Relaxed point defects in La2PdO4 (Cmce)

Each is one defect in a periodic cell, named by the atoms that it adds and removes. Nearby atoms may have rearranged, and its site needn't be the most stable one. Unless it was free, the lattice is the bulk crystal's, which may come from another functional.

One O vacancy (La24O47Pd12), relaxed in r2SCAN:
83
Lattice="0 0 -11.4573 -6.4367 8.5963 5.7286 6.4367 8.5963 -5.7286" pbc="T T T"
La 4.444 8.592 -14.301
O 3.18 4.347 -12.906
O 3.21 7.194 -12.88
O 3.186 10.074 -12.883
La 1.836 2.961 -11.564
La 1.952 8.589 -11.452
La 1.969 14.365 -11.46
Pd 6.415 8.605 -11.424
Pd 0.01 11.469 -11.441
O 0.171 1.661 -10.268
O -0.039 7.44 -10.318
O 0.037 13.156 -10.295
O 3.218 7.05 -10.025
O 3.218 9.989 -10.025
O 0.038 4.556 -9.798
O -0.009 10.321 -9.759
O -0.061 16.004 -9.789
Pd 0.005 2.859 -8.599
La -1.939 5.702 -8.625
La 1.961 5.695 -8.576
Pd 0.022 8.605 -8.626
La 4.485 8.589 -8.599
La -1.959 11.461 -8.575
La 1.964 11.473 -8.586
Pd -0.011 14.306 -8.597
O -0.069 1.196 -7.385
O -0.041 6.946 -7.388
O -0.028 12.641 -7.403
O -3.235 4.343 -7.167
O -3.163 7.184 -7.184
O 3.227 7.194 -7.17
O 3.25 10.074 -7.168
O -3.177 10.057 -6.963
O 0.028 4.045 -6.918
O 0.069 9.792 -6.937
O 0.041 15.542 -6.934
La -1.773 8.458 -5.876
La -1.964 2.877 -5.735
La 1.959 2.865 -5.746
Pd 0.011 5.71 -5.724
Pd -6.425 8.605 -5.733
La 1.993 8.592 -5.749
Pd -0.005 11.455 -5.723
La -1.961 14.291 -5.746
La 1.939 14.298 -5.696
O 0.009 1.725 -4.563
O 0.061 7.407 -4.533
O -0.038 13.152 -4.523
O -3.218 4.33 -4.296
O 3.218 7.125 -4.296
O -3.218 7.379 -4.296
O 3.218 9.993 -4.296
O -3.218 12.65 -4.296
O 3.218 12.834 -4.296
O -0.171 10.257 -4.054
O -0.037 4.559 -4.027
O 0.039 16.036 -4.004
Pd -0.01 2.873 -2.88
La -1.969 5.769 -2.862
La 1.93 5.754 -2.899
Pd -0.011 8.605 -2.86
La 1.961 11.46 -2.86
Pd 0.005 14.352 -2.852
La -1.836 11.557 -2.758
La -4.664 8.458 -2.717
O 0.038 1.179 -1.701
O -0.034 6.908 -1.705
O 0.013 12.656 -1.673
O -3.26 10.057 -1.63
O -3.201 4.343 -1.426
O -3.274 7.184 -1.409
O -3.18 12.943 -1.416
O -0.013 4.06 -1.191
O -0.038 9.776 -1.163
O 0.034 15.504 -1.16
La -1.961 2.863 -0.005
Pd -0.005 5.756 -0.012
La -1.969 8.586 -0.018
La -1.93 14.35 0.035
O -3.218 7.114 1.432
O -3.218 9.982 1.432
O -3.218 12.84 1.432
La -4.467 8.586 2.882
